Relaxed structures: amorphous SiO2/HfO2 with an oxide layer of 75% Sc and 25% Cs

Each slab has the added oxide between SiO2 below and HfO2 above. Learned potentials melted, quenched and relaxed it. DFT then relaxed only its middle, for up to 12 steps.

A slab (Cs2Hf24O106Sc6Si24), relaxed in r2SCAN:
162
Lattice="10.5 0 0 0 10.5 0 0 0 29" pbc="T T F"
O 0.125 0.099 5.173
O 0.422 7.996 5.231
O 2.744 9.601 5.38
O 8.546 9.056 5.477
O 8.246 1.367 5.597
Si 1.164 9.407 5.639
O 8.871 6.288 5.74
O 7.656 3.997 5.782
Si 9.131 0.048 5.88
Si 9.46 7.758 5.96
O 4.395 0.877 6.33
O 6.388 6.367 6.317
O 4.925 8.612 6.395
Si 7.702 5.45 6.516
Si 7.792 2.586 6.587
Si 3.871 9.848 6.565
O 3.899 6.18 7.037
O 3.931 3.467 7.141
Si 5.206 7.167 7.078
O 6.352 2.299 7.241
O 1.158 9.436 7.25
Si 4.771 2.083 7.373
O 9.299 10.493 7.509
O 9.624 7.905 7.596
O 8.867 2.793 7.798
Si 3.706 4.853 7.973
O 7.91 5.144 8.122
Si 10.282 9.322 8.057
O 3.472 9.816 8.152
O 5.641 7.363 8.643
O 2.251 5.004 8.672
O 4.45 1.598 8.886
Si 8.786 3.986 8.909
O 4.923 4.906 9.106
O 10.204 4.7 9.201
Si 3.481 0.317 9.415
O 10.359 9.355 9.644
O 1.916 0.654 9.661
Si 1.185 4.541 9.772
Si 5.544 6.266 9.811
O 1.511 3.02 10.066
O 8.161 3.487 10.302
O 9.868 1.536 10.444
Si 0.996 1.595 10.63
O 6.935 6.124 10.624
O 4.053 10.227 10.816
O 4.414 6.686 10.879
O 9.302 7.292 10.914
Si 10.346 8.555 11.039
O 1.46 5.282 11.181
O 1.353 7.899 11.18
Si 8.659 2.258 11.267
O 7.315 1.405 11.553
Cs 4.129 3.254 11.589
Si 7.954 6.821 11.687
Si 1.583 6.599 12.095
O 1.37 1.463 12.154
O 10.082 9.488 12.308
Si 4.147 9.933 12.444
Si 4.479 6.895 12.489
O 7.409 7.988 12.597
O 9.207 2.808 12.689
O 8.402 5.58 12.768
O 4.757 8.454 12.782
O 5.249 0.515 12.977
O 2.939 6.607 12.963
Si 6.693 1.295 13.083
O 5.394 5.786 13.178
O 0.436 6.594 13.234
O 2.803 10.05 13.301
Sc 0.864 0.084 13.51
O 6.268 2.78 13.608
O 7.768 0.444 13.921
Si 9.637 5.854 13.851
Sc 6.737 4.689 14.131
Sc 8.234 8.941 14.155
Si 9.63 2.869 14.284
O 10.091 4.438 14.441
O 0.204 1.715 14.656
O 9.124 6.974 14.877
O 10.04 9.608 14.931
O 8.443 2.617 15.337
Cs 3.793 1.912 15.358
Sc 0.356 7.854 15.651
O 6.577 5.538 15.799
Sc 8.957 0.677 15.87
O 1.823 6.377 16.015
O 1.997 9.113 16.027
O 7.541 9.479 15.974
Sc 3.345 7.723 16.15
O 5.046 8.094 17.259
O 0.157 0.689 17.6
O 0.012 7.88 17.56
O 5.511 0.71 17.684
O 8.05 0.811 17.723
O 5.456 3.9 17.695
O 0.257 4.046 17.743
O 2.739 4.018 17.745
Hf 6.761 5.65 17.764
Hf 6.689 9.368 17.779
O 2.694 0.718 17.854
O 7.989 4.04 17.863
O 7.692 7.509 17.896
Hf 1.512 5.713 17.984
O 2.621 7.62 18.035
Hf 1.452 9.5 18.091
Hf 1.392 2.38 18.223
Hf 6.675 2.366 18.239
O 5.231 5.968 19.132
Hf 9.23 7.64 19.244
Hf 4.161 0.606 19.297
Hf 9.345 0.612 19.316
Hf 4.113 4.121 19.262
Hf 9.372 4.183 19.313
O 10.492 5.972 19.335
Hf 4.184 7.705 19.308
O 0.004 9.411 19.531
O 5.296 9.37 19.489
O 0 2.346 19.63
O 7.968 9.44 19.603
O 5.255 2.35 19.672
O 2.735 5.752 19.713
O 2.749 9.445 19.733
O 7.981 2.345 19.799
O 2.724 2.418 19.765
O 8.014 5.823 19.751
O 3.884 0.625 21.405
O 9.136 0.626 21.417
O 3.884 4.131 21.41
O 9.135 4.128 21.418
O 3.883 7.624 21.407
O 9.136 7.623 21.417
O 1.357 0.624 21.603
O 6.609 0.626 21.607
O 1.354 4.128 21.597
O 6.609 4.126 21.607
O 1.354 7.622 21.603
O 6.608 7.626 21.609
Hf 2.473 2.377 21.885
Hf 7.726 2.376 21.897
Hf 2.474 5.876 21.89
Hf 7.726 5.878 21.901
Hf 2.472 9.374 21.887
Hf 7.724 9.376 21.899
Hf 5.134 0.624 22.991
Hf 10.391 0.624 22.998
Hf 5.138 4.126 22.995
Hf 10.392 4.125 22.998
Hf 5.133 7.625 22.995
Hf 10.389 7.623 23.001
O 1.039 2.378 23.414
O 3.841 2.377 23.359
O 6.282 2.376 23.419
O 9.096 2.376 23.372
O 1.038 5.871 23.421
O 3.84 5.884 23.368
O 6.282 5.874 23.423
O 9.093 5.881 23.378
O 1.039 9.372 23.42
O 3.841 9.377 23.36
O 6.283 9.376 23.423
O 9.097 9.377 23.37

A slab (Cs2Hf24O106Sc6Si24), relaxed in r2SCAN:
162
Lattice="10.5 0 0 0 10.5 0 0 0 29" pbc="T T F"
O 7.008 1.477 5.228
O 7.602 4.289 5.261
O 7.91 9.407 5.314
O 3.692 1.853 5.428
O 3.615 4.779 5.529
O 8.846 6.849 5.487
O 2.352 7.379 5.604
O 5.194 10.15 5.632
O 0.074 8.82 5.837
O 2.514 9.981 5.93
Si 6.789 10.482 5.873
Si 7.038 2.917 5.998
Si 9.007 8.393 6.039
Si 7.943 5.652 6.134
Si 3.836 0.393 6.182
Si 3.943 3.288 6.183
Si 1.629 8.667 6.325
Si 2.973 6.073 6.351
O 6.534 6.389 6.446
O 5.534 3.272 6.539
O 1.665 5.462 7.103
O 8.116 2.613 7.164
O 2.869 3.189 7.413
O 4.109 6.675 7.357
O 8.678 5.124 7.498
O 6.96 10.434 7.493
O 8.649 8.45 7.638
O 0.127 3.354 7.716
O 3.984 0.674 7.788
Si 5.672 6.67 7.777
Si 1.584 4.051 7.881
Si 9.042 3.619 8.012
O 1.655 8.47 7.951
Si 7.398 9.168 8.414
O 6.181 8.06 8.473
O 5.913 5.393 8.745
Si 3.553 0.48 9.367
O 8.304 3.924 9.502
O 1.75 4.199 9.492
Si 1.381 8.828 9.518
O 5.78 2.902 9.614
Si 6.677 4.261 9.647
O 2.597 1.714 9.756
O 2.77 9.622 9.803
O 0.11 9.78 9.768
O 7.995 9.793 9.758
O 9.463 1.663 10.059
O 4.856 0.391 10.317
Si 9.327 0.101 10.363
O 1.255 7.501 10.445
Si 2.304 3.082 10.574
Si 5.278 3.206 11.192
Sc 9.815 3.363 11.212
O 3.723 3.582 11.18
O 6.312 4.531 11.235
Cs 5.06 7.416 11.245
O 10.17 5.497 11.542
O 1.177 2.887 11.676
Si 0.912 6.549 11.75
Si 5.206 0.436 11.922
O 9.144 10.407 11.99
O 2.341 5.832 12.121
O 6.509 10.012 12.068
O 5.588 2.01 12.209
O 8.164 7.983 12.266
Si 7.936 9.512 12.646
O 8.696 3.254 12.743
O 4.059 10.398 12.883
O 0.348 7.393 13.035
Sc 8.909 6.407 13.199
O 4.625 4.919 13.403
Si 3.186 5.749 13.539
O 6.846 6.32 13.69
O 3.615 7.262 13.883
Si 8.365 3.482 14.298
Si 5.944 5.139 14.33
O 7.804 9.716 14.273
Sc 3.725 9.146 14.437
Cs 1.862 1.971 14.501
O 6.753 3.743 14.476
O 2.397 4.938 14.641
O 9.151 4.833 14.747
Sc 0.394 8.374 14.857
O 1.939 9.494 14.971
O 8.899 7.273 15.141
O 8.798 2.192 15.173
Sc 6.849 7.711 15.348
O 5.339 9.008 15.63
O 5.704 5.82 15.804
Hf 8.274 0.434 15.854
O 9.898 9.78 16.032
O 0.869 6.86 16.067
Sc 2.154 5.4 16.533
Hf 9.678 5.878 16.533
O 0.601 4.21 16.69
O 6.796 0.297 17.144
O 6.72 7.664 17.413
O 3.929 0.38 17.518
O 3.845 4.599 17.49
O 8.796 4.285 17.616
O 9.107 0.962 17.749
O 4.01 7.687 17.681
Hf 5.306 9.465 17.722
Hf 5.206 6.085 17.79
O 9.441 7.681 17.809
O 1.094 1.004 18.009
Hf 10.394 2.75 18.011
Hf 10.37 9.707 18.028
O 1.818 6.018 18.605
O 1.551 9.184 18.905
Hf 2.838 0.639 19.093
O 6.656 5.798 19.098
Hf 7.65 0.796 19.233
O 6.7 2.51 19.185
O 1.231 3.345 19.218
Hf 7.993 7.622 19.2
Hf 2.927 4.239 19.315
Hf 2.736 7.633 19.289
O 6.672 9.47 19.313
Hf 7.822 4.168 19.362
O 3.764 2.406 19.686
O 9.234 2.543 19.731
O 3.991 9.46 19.7
O 9.215 9.538 19.671
O 4.11 6.003 19.758
O 9.069 5.968 19.827
O 2.795 0.739 21.389
O 8.044 0.722 21.389
O 2.795 4.233 21.382
O 8.045 4.223 21.383
O 2.794 7.742 21.386
O 8.045 7.726 21.387
O 0.074 0.733 21.585
O 5.324 0.731 21.582
O 0.074 4.23 21.584
O 5.324 4.23 21.578
O 0.072 7.735 21.586
O 5.324 7.734 21.58
Hf 4.209 2.481 21.868
Hf 9.46 2.48 21.87
Hf 4.212 5.982 21.864
Hf 9.462 5.979 21.869
Hf 4.207 9.483 21.871
Hf 9.458 9.482 21.873
Hf 1.545 0.735 22.976
Hf 6.793 0.726 22.973
Hf 1.55 4.233 22.971
Hf 6.797 4.225 22.968
Hf 1.547 7.736 22.973
Hf 6.795 7.726 22.971
O 2.842 2.488 23.344
O 8.089 2.474 23.341
O 2.845 5.986 23.337
O 8.094 5.97 23.342
O 2.84 9.487 23.346
O 8.089 9.471 23.347
O 0.399 2.485 23.401
O 5.648 2.479 23.395
O 0.404 5.985 23.395
O 5.651 5.979 23.392
O 0.397 9.487 23.402
O 5.647 9.479 23.399

A slab (Cs2Hf24O106Sc6Si24), relaxed in r2SCAN:
162
Lattice="10.5 0 0 0 10.5 0 0 0 29" pbc="T T F"
O 0.666 5.363 5.131
O 9.705 2.914 5.213
O 2.442 7.147 5.501
O 10.183 0.298 5.64
O 4.953 0.424 5.572
O 7.594 1.298 5.651
O 0.193 8.203 5.738
O 2.316 9.972 5.738
Si 10.303 4.247 5.947
Si 9.18 1.547 5.99
O 4.221 5.457 5.98
Si 0.956 6.766 5.955
O 5.508 2.968 6.107
O 6.653 5.391 6.245
O 4.506 8.368 6.2
Si 0.749 9.684 6.203
Si 6.073 1.426 6.254
Si 3.874 9.891 6.275
O 9.153 5.271 6.406
Si 3.725 6.947 6.437
Si 5.353 4.503 6.624
O 0.578 3.699 7.268
Si 7.882 5.614 7.25
O 9.308 1.839 7.588
O 0.909 6.389 7.554
O 6.154 0.969 7.82
O 0.769 9.697 7.837
O 3.804 10.355 7.839
O 7.91 7.113 7.901
O 3.369 6.848 8.033
O 5.13 4.514 8.245
Si 10.492 2.656 8.364
O 7.689 4.542 8.471
O 1.204 1.643 8.742
Si 2.011 6.292 8.74
Si 4.909 0.551 8.789
Si 0.925 0.101 9.169
O 4.404 1.993 9.323
Si 6.295 4.772 9.319
O 2.232 4.843 9.44
Si 7.693 7.246 9.531
O 9.889 3.385 9.669
O 6.385 6.304 9.873
O 1.66 7.251 9.951
O 10.104 0.257 10.088
O 7.439 8.761 10.078
O 5.012 10.164 10.142
O 1.975 9.853 10.167
O 8.919 6.605 10.411
O 5.94 3.816 10.559
Si 4.759 2.694 10.723
Si 1.536 8.484 10.95
Si 2.448 4.562 11.049
O 10.414 8.529 11.175
O 3.361 3.233 11.277
Si 10.035 3.473 11.274
O 0.943 4.245 11.632
Si 7.496 9.267 11.647
Si 4.943 0.081 11.741
Si 9.994 0.437 11.713
O 5.453 1.646 11.753
O 3.221 5.713 11.816
Si 9.473 7.366 11.762
O 8.414 0.056 11.944
O 10.114 2.023 11.945
O 8.97 4.225 12.213
O 2.274 8.267 12.349
O 6.087 9.596 12.349
O 8.125 8.008 12.444
O 3.675 0.05 12.676
Cs 6.439 5.494 12.932
O 0.475 10.381 12.86
O 10.218 6.663 12.959
Sc 2.814 6.58 13.539
Sc 10.188 4.91 13.699
Sc 2.171 9.883 13.71
O 1.595 5.102 14.154
Cs 7.59 1.537 14.501
O 4.575 6.597 14.536
O 2.575 8.221 14.926
O 0.756 2.529 15.234
O 1.864 0.09 15.784
O 9.796 4.958 15.802
Sc 1.204 4.386 15.944
Si 0.658 1.162 16.036
O 9.734 0.386 16.117
Hf 4.313 7.74 16.084
O 5.5 9.279 16.434
O 2.347 6.103 16.545
Sc 1.388 7.922 16.547
O 3.108 8.623 17.595
O 7.614 1.181 17.738
O 0.907 1.464 17.683
O 0.108 6.873 17.663
O 4.59 6.574 17.783
O 4.196 0.901 17.917
O 7.635 3.922 17.902
O 7.614 6.421 17.869
O 4.33 3.924 18.02
O 0.841 4.205 17.984
Hf 9.353 5.267 18.004
O 7.787 9.169 18.011
O 0.626 9.309 18.002
Hf 6.047 10.42 18.037
Hf 9.318 10.478 18.1
Hf 2.399 0.025 18.209
Sc 2.726 5.224 18.336
Hf 6.023 5.19 18.416
Hf 7.712 2.542 19.393
Hf 0.741 2.737 19.442
O 9.509 1.447 19.485
Hf 4.224 2.463 19.46
Hf 0.499 7.812 19.49
Hf 4.091 7.839 19.466
Hf 7.672 7.751 19.454
O 5.985 1.424 19.632
O 2.359 6.741 19.57
O 2.401 1.456 19.678
O 9.367 6.598 19.741
O 5.738 9.193 19.667
O 9.459 3.962 19.789
O 2.477 3.929 19.949
O 5.923 6.636 19.856
O 9.433 9.188 19.914
O 2.549 9.306 19.917
O 6.003 3.916 19.965
O 0.683 2.817 21.575
O 4.186 2.814 21.57
O 7.684 2.818 21.569
O 0.692 8.068 21.556
O 4.186 8.066 21.567
O 7.685 8.068 21.56
O 0.689 0.097 21.753
O 4.19 0.093 21.766
O 7.687 0.096 21.76
O 0.691 5.342 21.759
O 4.189 5.342 21.76
O 7.689 5.346 21.758
Hf 5.939 4.228 22.049
Hf 2.438 9.479 22.045
Hf 9.438 9.483 22.039
Hf 2.439 4.227 22.053
Hf 9.438 4.23 22.054
Hf 5.939 9.48 22.05
Hf 0.691 6.819 23.143
Hf 4.19 6.813 23.15
Hf 7.69 6.818 23.145
Hf 0.688 1.562 23.154
Hf 4.189 1.565 23.155
Hf 7.689 1.567 23.153
O 2.438 2.859 23.529
O 5.936 2.859 23.524
O 9.432 2.863 23.531
O 2.433 8.111 23.52
O 5.942 8.108 23.523
O 9.44 8.114 23.51
O 2.435 0.416 23.574
O 5.941 0.417 23.581
O 9.441 0.419 23.571
O 2.441 5.669 23.575
O 5.94 5.667 23.573
O 9.44 5.673 23.573

A slab (Cs2Hf24O106Sc6Si24), relaxed in r2SCAN:
162
Lattice="10.5 0 0 0 10.5 0 0 0 29" pbc="T T F"
O 9.567 7.525 5.085
O 6.724 8.22 5.064
O 1.742 6.793 5.541
O 4.538 7.1 5.585
Si 8.147 7.855 5.853
Si 5.357 8.448 6.002
Si 0.199 6.823 6.063
O 7.968 3.675 6.234
O 10.166 5.298 6.313
Si 3.17 6.574 6.313
O 4.016 9.436 6.344
O 6.979 1.038 6.526
O 5.403 3.307 6.514
O 3.407 5.007 6.565
O 8.493 9.266 6.635
O 7.877 6.436 6.698
Si 6.842 2.643 6.862
Si 8.683 5.002 6.919
Si 7.304 10.127 7.347
O 6.141 8.973 7.359
Si 4.506 4.257 7.48
O 0.11 7.643 7.465
O 3.148 7.397 7.718
Si 3.329 9.028 7.792
O 1.824 9.548 8.042
O 5.345 5.358 8.394
O 6.963 2.756 8.472
O 3.683 3.305 8.491
O 8.854 4.557 8.492
Si 0.592 8.653 8.629
O 7.638 0.006 8.873
O 9.391 1.949 9.119
O 4.172 9.455 9.108
O 10.077 9.801 9.112
Si 8.344 3.214 9.249
Si 9.027 0.419 9.572
O 6.66 8.198 9.741
O 0.993 7.821 9.948
Si 5.175 5.643 9.992
Si 5.088 8.544 10.089
Si 3.568 3.115 10.153
O 4.413 7.067 10.242
O 9.041 7.035 10.454
O 1.955 3.329 10.598
O 6.677 5.778 10.618
O 4.319 4.503 10.713
Si 7.463 7.188 10.745
O 4.092 1.821 10.841
O 8.219 3.527 10.824
Si 0.071 6.986 10.982
O 0.634 5.497 11.069
O 8.907 0.333 11.17
O 5.084 9.272 11.524
Cs 2.018 0.1 11.722
Si 1.216 4.157 11.759
O 7.279 7.842 12.208
O 10.378 3.37 12.39
Si 8.717 3.458 12.362
O 0.24 7.704 12.43
Si 8.419 0.499 12.708
Si 6.168 8.932 12.706
O 8.182 2.078 13.015
O 2.221 4.394 13.041
O 6.967 10.324 12.956
O 8.063 4.637 13.257
O 9.505 10.387 13.688
Cs 4.915 1.808 13.847
Si 0.594 7.022 13.859
O 5.355 8.399 13.943
O 0.038 5.517 13.976
O 5.551 4.821 14.055
Sc 3.755 5.62 14.156
O 2.184 7.138 14.185
Si 7.056 5.117 14.487
O 1.993 1.843 14.704
Hf 1.283 3.885 14.929
O 7.386 6.684 14.877
O 10.316 7.789 15.09
Sc 9.365 9.559 15.43
O 3.039 4.415 15.589
Sc 9.248 6.028 15.747
O 4.231 6.671 15.843
Sc 5.908 8.011 15.796
O 7.656 4.459 15.886
O 7.471 9.53 15.989
Si 1.493 1.348 16.15
Sc 2.648 7.842 16.095
O 3.964 9.338 16.081
O 0.625 10.459 16.143
O 0.437 5.116 16.301
O 0.724 2.691 16.633
O 2.476 1.045 17.494
Sc 4.036 5.126 17.518
O 5.926 6.191 17.695
O 8.86 6.292 17.659
O 2.26 6.371 17.685
O 9.342 8.825 17.669
O 5.793 0.785 17.767
O 5.779 8.761 17.788
O 9.185 0.814 17.902
O 2.154 8.955 17.851
Hf 4.109 10.019 17.931
Hf 7.501 9.991 18.03
O 5.463 3.661 18.059
O 9.284 3.842 18.078
Hf 7.382 4.722 18.062
Hf 0.727 4.648 18.217
Hf 0.385 9.955 18.225
O 2.633 3.829 18.445
Hf 2.19 2.126 19.345
Hf 5.83 2.095 19.293
Hf 9.209 2.257 19.324
Hf 5.743 7.371 19.332
Hf 9.197 7.393 19.302
Hf 2.297 7.481 19.366
O 7.544 8.565 19.517
O 4.012 8.669 19.503
O 7.451 3.283 19.565
O 0.439 8.509 19.642
O 0.623 0.744 19.744
O 3.973 1.073 19.709
O 0.514 3.201 19.692
O 0.47 6.003 19.717
O 4.022 6.099 19.707
O 7.441 0.785 19.779
O 7.475 6.001 19.796
O 2.24 1.938 21.448
O 5.752 1.939 21.445
O 9.245 1.945 21.445
O 2.249 7.187 21.44
O 5.744 7.19 21.443
O 9.244 7.192 21.44
O 2.246 4.658 21.636
O 5.745 4.66 21.633
O 9.245 4.665 21.64
O 2.243 9.91 21.638
O 5.745 9.912 21.642
O 9.244 9.915 21.637
Hf 0.494 0.53 21.929
Hf 3.994 0.524 21.928
Hf 7.495 0.53 21.93
Hf 0.496 5.777 21.923
Hf 3.995 5.776 21.924
Hf 7.494 5.779 21.923
Hf 2.244 3.191 23.031
Hf 5.746 3.193 23.027
Hf 9.245 3.192 23.032
Hf 2.244 8.438 23.026
Hf 5.744 8.439 23.029
Hf 9.243 8.443 23.025
O 0.492 1.897 23.406
O 3.997 1.896 23.398
O 7.499 1.898 23.405
O 0.497 7.146 23.395
O 3.995 7.144 23.398
O 7.494 7.147 23.397
O 0.496 4.34 23.455
O 3.996 4.338 23.453
O 7.492 4.341 23.452
O 0.493 9.587 23.453
O 3.991 9.586 23.457
O 7.495 9.588 23.455

A slab (Cs2Hf24O106Sc6Si24), relaxed in r2SCAN:
162
Lattice="10.5 0 0 0 10.5 0 0 0 29" pbc="T T F"
O 8.241 4.316 5.081
O 5.349 4.508 5.214
O 0.232 5.026 5.201
O 10.277 2.437 5.603
O 2.716 5.594 5.614
O 0.695 7.567 5.671
Si 9.689 3.949 5.787
O 0.072 10.287 5.849
Si 6.854 4.629 5.896
O 8.18 1.117 6.043
Si 1.188 6.043 6.018
O 2.595 9.152 6.03
Si 3.985 4.705 6.14
O 5.634 1.477 6.263
Si 0.996 9.025 6.338
Si 9.772 1.103 6.401
O 3.477 3.138 6.378
O 6.851 6.189 6.406
O 5.046 8.304 6.842
Si 7.044 1.832 6.958
O 6.988 3.467 7.047
Si 4.295 1.884 7.075
Si 3.743 9.258 7.179
Si 5.669 6.847 7.345
O 3.729 0.395 7.393
O 9.613 4.097 7.414
O 4.532 5.652 7.39
O 0.929 5.877 7.629
O 0.747 9.041 7.948
O 9.845 1.242 8.053
O 7.288 1.22 8.454
O 4.702 2.615 8.46
Si 10.188 5.199 8.452
O 3.22 8.6 8.572
O 8.946 6.193 8.737
O 6.398 7.083 8.77
Si 8.749 1.066 9.211
Si 1.693 9.094 9.234
O 2.785 4.042 9.714
Si 7.71 6.607 9.683
O 2.039 0.059 9.762
O 0.225 4.573 9.813
Si 4.145 3.16 9.87
O 8.984 10.119 9.87
O 0.611 8.453 10.335
O 8.914 2.162 10.359
Si 1.442 3.89 10.611
O 5.184 4.072 10.636
O 8.346 7.814 10.558
O 3.786 1.806 10.684
O 7.302 5.448 10.708
O 1.204 2.292 10.81
Si 9.556 8.884 10.761
Si 2.327 1.118 10.951
Cs 5.608 9.848 11.289
Si 6.387 4.464 11.643
Si 8.684 2.533 11.921
O 7.16 3.054 11.972
O 1.564 4.561 12.084
O 2.379 0.412 12.345
O 9.483 9.265 12.323
O 9.607 3.762 12.374
O 8.921 1.248 12.879
O 5.956 5.083 13.037
Si 0.4 4.288 13.232
Si 9.531 10.375 13.518
O 4.13 1.668 14.041
O 0.055 5.667 13.987
Sc 2.207 1.202 14.138
O 6.084 10.182 14.122
O 0.545 10.484 14.053
O 0.852 3.026 14.182
Si 5.522 1.121 14.637
O 6.655 2.221 14.792
Sc 6.572 4.187 14.77
O 8.849 9.943 14.924
Cs 3.05 6.135 15.062
O 8.453 4.392 15.382
O 7.903 7.326 15.378
O 2.693 10.01 15.525
Sc 7.101 9.068 15.558
Hf 9.491 6.17 15.698
Sc 9.895 2.983 15.863
Sc 0.438 9.782 15.984
O 5.039 0.634 16.218
O 5.314 4.581 16.181
O 4.987 8.446 16.154
O 0.268 7.771 16.349
Si 4.061 9.777 16.321
O 0.412 1.266 16.46
O 0.265 4.597 16.452
O 6.7 9.683 17.82
O 6.626 2.731 17.979
O 9.32 2.722 17.987
O 6.583 6.285 18.015
O 9.259 6.305 17.97
O 1.351 9.719 18.02
O 4.008 9.806 17.983
O 4.141 2.671 18.087
Hf 5.374 4.5 18.098
O 4.082 6.346 18.053
O 9.442 9.763 18.056
Hf 5.514 1.09 18.306
Hf 5.477 7.923 18.289
Sc 0.033 4.537 18.4
Hf 0.222 1.11 18.492
Hf 0.203 7.912 18.453
O 1.288 6.058 18.637
O 1.292 3.015 18.707
Hf 8.052 9.734 19.521
Hf 7.987 2.789 19.554
Hf 7.953 6.228 19.567
Hf 2.729 9.748 19.613
Hf 2.941 2.622 19.655
O 6.802 4.497 19.742
Hf 2.916 6.401 19.651
O 6.92 0.956 19.751
O 6.888 8.037 19.788
O 1.693 0.926 19.91
O 1.665 8.084 19.924
O 4.238 0.938 20.02
O 3.859 4.516 19.997
O 9.397 7.974 20.047
O 4.213 8.074 20.002
O 9.398 1.036 20.065
O 9.336 4.513 20.08
O 2.989 2.761 21.733
O 8.238 2.754 21.734
O 2.987 6.256 21.733
O 8.237 6.258 21.733
O 2.986 9.754 21.732
O 8.237 9.757 21.734
O 0.268 2.755 21.929
O 5.516 2.756 21.931
O 0.266 6.251 21.93
O 5.516 6.257 21.928
O 0.264 9.754 21.93
O 5.517 9.757 21.93
Hf 4.405 1.005 22.214
Hf 9.653 1.006 22.216
Hf 4.402 4.506 22.216
Hf 9.653 4.503 22.216
Hf 4.402 8.007 22.215
Hf 9.652 8.003 22.215
Hf 1.74 2.755 23.319
Hf 6.99 2.755 23.32
Hf 1.74 6.253 23.32
Hf 6.989 6.256 23.318
Hf 1.739 9.753 23.317
Hf 6.991 9.755 23.321
O 0.595 1.005 23.742
O 3.037 1.007 23.685
O 5.844 1.005 23.745
O 8.287 1.008 23.691
O 0.593 4.503 23.746
O 3.036 4.508 23.692
O 5.843 4.507 23.743
O 8.284 4.506 23.688
O 0.596 8.003 23.74
O 3.037 8.005 23.69
O 5.845 8.008 23.742
O 8.288 8.006 23.692

A slab (Cs2Hf24O106Sc6Si24), relaxed in r2SCAN:
162
Lattice="10.5 0 0 0 10.5 0 0 0 29" pbc="T T F"
O 6.974 1.133 5.21
O 1.548 0.157 5.434
O 4.211 0.313 5.391
O 9.504 0.503 5.4
O 8.792 3.213 5.4
Si 8.408 1.641 5.799
O 10.424 8.464 5.928
O 9.564 5.928 6.048
Si 5.689 0.572 6.061
Si 2.854 0.858 6.106
Si 0.152 10.073 6.094
O 3.076 2.492 6.181
Si 8.686 4.574 6.345
O 7.142 5.053 6.327
O 6.045 9.573 6.555
Si 9.586 7.378 6.825
O 4.683 4.481 6.944
O 8.088 7.968 6.925
O 5.433 1.809 7.097
Si 4.251 2.934 7.243
O 8.391 1.663 7.434
Si 5.97 5.375 7.391
O 5.741 6.997 7.47
Si 6.633 8.383 7.468
O 2.651 0.529 7.717
O 0.215 10.229 7.729
O 0.504 2.255 7.772
O 9.149 4.119 7.839
Si 9.465 2.589 8.236
Si 1.196 0.878 8.351
O 10.138 7.206 8.359
O 3.826 2.789 8.783
O 6.43 4.784 8.826
O 6.766 9.087 8.91
O 1.729 8.496 9.135
O 4.222 9.246 9.23
Si 0.446 7.644 9.638
O 9.275 2.128 9.789
Si 5.638 9.58 9.921
O 1.068 0.941 9.991
O 3.476 6.762 10.049
Si 3.09 8.366 9.983
Si 3.804 3.372 10.315
Si 6.423 4.942 10.416
O 5.827 0.57 10.476
O 2.459 4.247 10.537
O 0.961 6.385 10.519
O 9.924 8.52 10.49
O 4.918 4.475 10.795
Si 10.262 1.443 10.887
Si 2.436 5.832 10.94
O 6.904 6.41 10.895
O 7.383 3.937 11.213
O 5.687 8.631 11.245
O 3.987 2.143 11.368
O 2.855 8.881 11.484
O 9.708 0.177 11.809
Si 5.219 1.175 11.88
O 0.162 2.652 11.914
Si 6.737 7.599 11.97
Si 9.636 8.994 11.992
O 8.085 8.453 12.296
O 2.777 6.119 12.504
O 6.41 1.99 12.614
Si 7.108 3.447 12.746
O 4.709 0.043 12.897
Sc 4.16 8.588 12.893
O 0.127 5.248 12.983
Si 10.21 3.719 13.095
O 0.119 8.365 13.093
O 5.782 7.232 13.225
Cs 1.992 0.886 13.399
O 8.618 3.404 13.352
O 6.196 4.418 13.674
Sc 1.191 6.752 13.77
Sc 4.374 5.564 14.088
O 3.221 4.036 14.448
O 0.292 3.167 14.521
O 3.257 7.704 14.488
Cs 7.092 10.003 14.816
O 7.4 2.377 15.489
O 1.579 9.794 15.664
Sc 1.915 3.893 15.796
Sc 6.678 4.159 15.756
O 1.228 5.901 15.833
Hf 9.295 2.579 15.911
O 4.973 5.507 15.992
O 9.461 0.544 16.309
O 8.569 4.661 16.348
Sc 3.116 8.768 16.252
O 4.589 10.073 16.515
O 1.017 2.296 16.74
Hf 0.906 0.36 17.132
O 7.2 9.3 17.63
O 6.339 4.164 17.749
O 3.153 7.154 17.744
Hf 1.212 6.132 17.822
O 9.871 7.159 17.835
Si 4.784 0.417 17.896
O 3.539 1.515 17.902
O 9.006 2.385 17.875
O 2.617 4.495 17.887
Hf 4.79 5.647 18.026
O 6.565 6.711 18.015
O 6.224 1.256 18.084
Hf 8.338 5.629 18.157
O 2.23 9.571 18.172
Hf 8.236 0.38 18.254
O 10.435 4.774 18.59
O 10.185 10.153 18.629
O 4.794 9.685 19.081
Hf 3.085 2.894 19.309
Hf 6.563 8.364 19.286
Hf 6.387 2.974 19.418
Hf 3.124 8.396 19.449
Hf 9.829 3.114 19.506
O 4.638 4.281 19.514
Hf 9.81 8.382 19.487
O 8.092 4.316 19.64
O 1.191 2.193 19.827
O 4.733 7.127 19.827
O 1.253 7.332 19.766
O 8.257 7.056 19.884
O 8.128 9.579 19.883
O 8.138 1.754 19.976
O 4.714 1.861 20.045
O 2.944 3.037 21.573
O 6.455 3.034 21.576
O 9.952 3.036 21.576
O 2.948 8.284 21.568
O 6.456 8.284 21.57
O 9.95 8.285 21.569
O 2.946 0.507 21.767
O 6.452 0.507 21.765
O 9.948 0.508 21.77
O 2.95 5.756 21.768
O 6.448 5.755 21.764
O 9.947 5.755 21.768
Hf 1.198 6.87 22.05
Hf 1.198 1.623 22.059
Hf 4.699 1.621 22.052
Hf 8.2 1.625 22.057
Hf 4.7 6.871 22.053
Hf 8.199 6.873 22.051
Hf 2.947 4.285 23.159
Hf 6.448 4.287 23.159
Hf 9.948 4.286 23.162
Hf 2.947 9.532 23.154
Hf 6.451 9.536 23.155
Hf 9.948 9.533 23.156
O 1.2 2.989 23.535
O 4.696 2.99 23.523
O 8.204 2.99 23.534
O 1.201 8.236 23.525
O 4.7 8.239 23.523
O 8.202 8.239 23.526
O 1.197 0.178 23.585
O 4.699 0.18 23.577
O 8.198 0.182 23.584
O 1.197 5.432 23.582
O 4.7 5.433 23.585
O 8.195 5.434 23.582
